Relaxed surfaces of Ta5C3N3 (C2/m)

Miller indices refer to the conventional cell with roughly a = 5.4 Å, b = 9.4 Å, c = 10.1 Å, beta = 100.3°. A slab's termination, or an adsorbate's site, needn't be the most stable one. Unless it was free, the lattice is the bulk crystal's, which may come from another functional.

A (101) slab (30 C, 30 N and 50 Ta atoms), relaxed in r2SCAN:
110
Lattice="9.3964 0 0 0 12.3052 0 0 0 23.9337" pbc="T T F"
C 1.568 1.594 7.537
C 4.698 1.565 7.464
C 7.828 1.594 7.537
C 1.573 4.731 7.457
C 4.698 4.745 7.456
C 7.824 4.731 7.457
N 1.425 10.955 7.467
N 7.972 10.955 7.467
N 1.448 7.782 7.65
N 7.949 7.782 7.65
Ta 3.129 3.119 7.675
Ta 6.267 3.119 7.675
Ta 0 3.185 7.713
Ta 0 6.236 7.735
Ta 3.122 6.261 7.67
Ta 6.275 6.261 7.67
N 4.698 7.589 7.653
Ta 3.074 12.267 7.702
Ta 6.322 12.267 7.702
Ta 0 9.549 7.769
N 4.698 11.054 7.776
Ta 0 0.17 7.852
N 3.176 0.14 9.634
N 6.22 0.14 9.634
Ta 4.698 7.898 9.626
C 3.158 3.174 9.734
C 6.238 3.174 9.734
C 3.128 6.293 9.736
C 6.268 6.293 9.736
Ta 1.75 7.998 9.735
Ta 7.647 7.998 9.735
N 0 9.323 9.711
N 0 0.237 9.843
Ta 1.661 1.61 9.84
Ta 7.735 1.61 9.84
C 0 3.152 9.767
Ta 1.593 4.687 9.833
Ta 4.698 4.717 9.794
Ta 7.803 4.687 9.833
C 0 6.305 9.758
N 3.185 9.419 9.849
N 6.211 9.419 9.849
Ta 4.698 10.784 9.818
Ta 4.698 1.66 9.915
N 1.471 1.713 11.942
N 7.925 1.713 11.942
Ta 3.039 3.137 11.89
Ta 6.357 3.137 11.89
C 1.572 7.915 11.907
C 4.698 7.914 11.945
C 7.824 7.915 11.907
Ta 0 9.417 11.855
N 4.698 10.928 11.916
Ta 0 0.192 11.967
N 4.698 1.761 12.017
C 1.572 4.774 12.026
C 4.698 4.775 11.989
C 7.824 4.774 12.026
Ta 0 6.345 11.967
Ta 3.108 6.345 11.967
Ta 6.288 6.345 11.967
Ta 3.039 9.553 12.043
Ta 6.357 9.553 12.043
N 1.471 10.976 11.992
N 7.925 10.976 11.992
Ta 0 3.272 12.079
Ta 4.698 11.029 14.018
N 0 0.147 14.09
Ta 4.698 1.905 14.116
N 3.185 3.27 14.085
N 6.211 3.27 14.085
Ta 1.593 8.002 14.101
Ta 4.698 7.972 14.14
Ta 7.803 8.002 14.101
Ta 1.661 11.079 14.094
Ta 7.735 11.079 14.094
N 0 3.366 14.222
Ta 1.75 4.691 14.199
Ta 7.647 4.691 14.199
C 0 6.384 14.175
C 3.128 6.396 14.198
C 6.268 6.396 14.198
C 0 9.538 14.167
C 3.158 9.515 14.2
C 6.238 9.515 14.2
N 3.176 0.243 14.3
N 6.22 0.243 14.3
Ta 4.698 4.791 14.308
Ta 0 0.214 16.082
Ta 3.074 0.422 16.232
Ta 6.322 0.422 16.232
N 4.698 1.635 16.158
Ta 0 3.14 16.165
Ta 0 6.453 16.199
Ta 0 9.504 16.221
N 1.448 4.907 16.284
N 7.949 4.907 16.284
N 4.698 5.1 16.281
Ta 3.122 6.428 16.264
Ta 6.275 6.428 16.264
Ta 3.129 9.57 16.259
Ta 6.267 9.57 16.259
C 1.568 11.095 16.397
C 7.828 11.095 16.397
N 1.425 1.734 16.466
N 7.972 1.734 16.466
C 4.698 7.944 16.478
C 1.573 7.958 16.477
C 7.824 7.958 16.477
C 4.698 11.124 16.47

A (13-3) slab (30 C, 30 N and 50 Ta atoms), relaxed in r2SCAN:
110
Lattice="9.3889 0 0 -3.1425 12.3284 0 0 0 24.042" pbc="T T F"
C 1.578 1.577 7.508
C 1.585 4.773 7.508
C 4.695 4.758 7.523
C 7.843 4.756 7.528
N 1.718 11.002 7.517
N 4.555 11.01 7.519
C 4.716 1.625 7.602
C 7.834 1.623 7.608
Ta 0.013 3.15 7.728
Ta 3.157 3.157 7.73
Ta 0.029 6.321 7.733
Ta 6.256 6.311 7.743
N -1.561 7.616 7.702
N 1.698 7.828 7.676
N 4.603 7.808 7.689
Ta 3.174 -0.001 7.757
Ta 6.28 3.215 7.752
Ta 3.146 6.275 7.767
Ta 3.125 9.576 7.81
N -1.565 11.088 7.83
Ta 6.215 12.296 7.757
Ta 6.266 0.178 7.903
N 0.061 0.158 9.69
N 3.094 0.161 9.691
Ta -1.547 7.922 9.709
C -0.001 3.207 9.784
C 3.145 3.204 9.785
C 6.284 3.186 9.802
C 0.029 6.328 9.805
C 3.136 6.339 9.792
C 6.267 6.315 9.799
Ta 1.376 8.036 9.759
Ta 4.885 8.03 9.789
N 3.138 9.373 9.759
N 6.278 0.271 9.894
Ta 4.603 1.621 9.904
Ta 7.951 1.624 9.901
Ta 1.564 4.701 9.861
Ta 4.7 4.725 9.898
Ta 7.877 4.785 9.868
N -0.042 9.464 9.898
N 6.319 9.455 9.905
Ta -1.559 10.822 9.892
Ta 1.574 1.707 9.962
Ta -0.072 3.161 11.945
Ta 3.236 3.178 11.943
Ta 3.145 9.461 11.852
Ta 6.276 0.208 12.021
N 4.801 1.732 11.993
N 7.742 1.738 11.986
Ta 3.165 6.339 12.016
Ta 0.01 6.372 12.021
Ta 6.244 6.406 12.026
C -1.562 7.948 11.991
C 1.581 7.941 11.965
C 4.692 7.945 11.959
N -1.566 10.973 11.966
N 4.608 11.013 12.049
N 1.586 1.771 12.076
C 1.582 4.797 12.051
C 4.717 4.8 12.083
C 7.828 4.804 12.077
Ta 0.092 9.584 12.097
Ta 6.173 9.567 12.099
N 1.667 11.007 12.056
Ta 6.264 3.284 12.19
N 6.273 0.145 14.148
Ta 1.579 1.923 14.15
N 0.062 3.281 14.144
N 3.089 3.289 14.137
Ta 4.709 8.02 14.144
Ta -1.554 11.038 14.08
Ta 1.458 11.121 14.141
Ta 4.805 11.124 14.138
C -0.009 6.417 14.237
C 3.141 6.43 14.243
Ta -1.544 8.044 14.181
Ta 1.532 7.96 14.175
C 3.125 9.559 14.24
N 6.271 3.372 14.283
Ta 4.524 4.715 14.253
Ta 8.032 4.709 14.283
Ta 1.567 4.823 14.333
C 6.273 6.406 14.25
C 0.021 9.537 14.258
C 6.264 9.541 14.257
N 0.069 0.256 14.351
N 3.102 0.258 14.352
Ta 6.285 0.239 16.139
N 1.585 1.657 16.212
Ta 6.284 3.169 16.232
Ta -0.011 0.418 16.285
Ta 3.193 0.449 16.285
N 1.581 5.129 16.34
Ta -0.009 6.424 16.309
Ta 3.153 6.434 16.299
Ta 6.263 6.47 16.275
Ta 3.128 9.53 16.29
Ta 0.007 9.595 16.314
Ta 6.252 9.588 16.312
N 4.805 4.937 16.353
N 7.711 4.917 16.366
C 1.575 11.121 16.434
C 4.693 11.12 16.44
N 4.854 1.735 16.523
N 7.691 1.743 16.525
C -1.565 7.971 16.534
C 1.566 7.989 16.514
C 4.713 7.987 16.519
C -1.558 11.168 16.534

A (001) slab (12 C, 12 N and 20 Ta atoms), relaxed in r2SCAN with the first 22 atoms held:
44
Lattice="5.4193 0 0 2.7096 4.6982 0 0 0 33.5813" pbc="T T F"
Ta 3.635 0 12.438
Ta 0.926 1.594 12.438
Ta 3.635 3.104 12.438
C 0.024 0 13.726
C 2.728 1.571 13.727
C 5.438 3.128 13.727
Ta 1.935 0 15.003
Ta 4.456 1.667 15.061
Ta 7.165 3.031 15.061
N 0.873 1.479 16.144
N 3.583 3.219 16.144
N 3.745 0 16.155
Ta 0.034 0 17.427
N 1.742 0 18.699
N 4.614 1.479 18.709
N 1.904 3.219 18.709
Ta 3.552 0 19.85
Ta 1.031 1.667 19.792
Ta 3.741 3.031 19.792
C 0.043 0 21.127
C 2.758 1.571 21.127
C 5.468 3.128 21.127
Ta 1.829 0 7.792
N 3.608 0 8.618
N 0.943 1.54 8.617
N 3.653 3.158 8.617
Ta 5.293 0 9.844
Ta 2.818 1.701 9.823
Ta 5.528 2.998 9.823
C 1.824 0 11.135
C 4.542 1.563 11.167
C 1.833 3.135 11.167
Ta 1.862 0 22.364
Ta 4.554 1.589 22.364
Ta 1.844 3.109 22.364
C 3.656 0 23.698
C 0.949 1.566 23.702
C 3.659 3.132 23.702
Ta 0.043 0 25.075
Ta 2.752 1.566 25.112
Ta 5.461 3.132 25.112
N 1.851 0 25.983
N 4.56 1.565 25.982
N 1.85 3.133 25.982
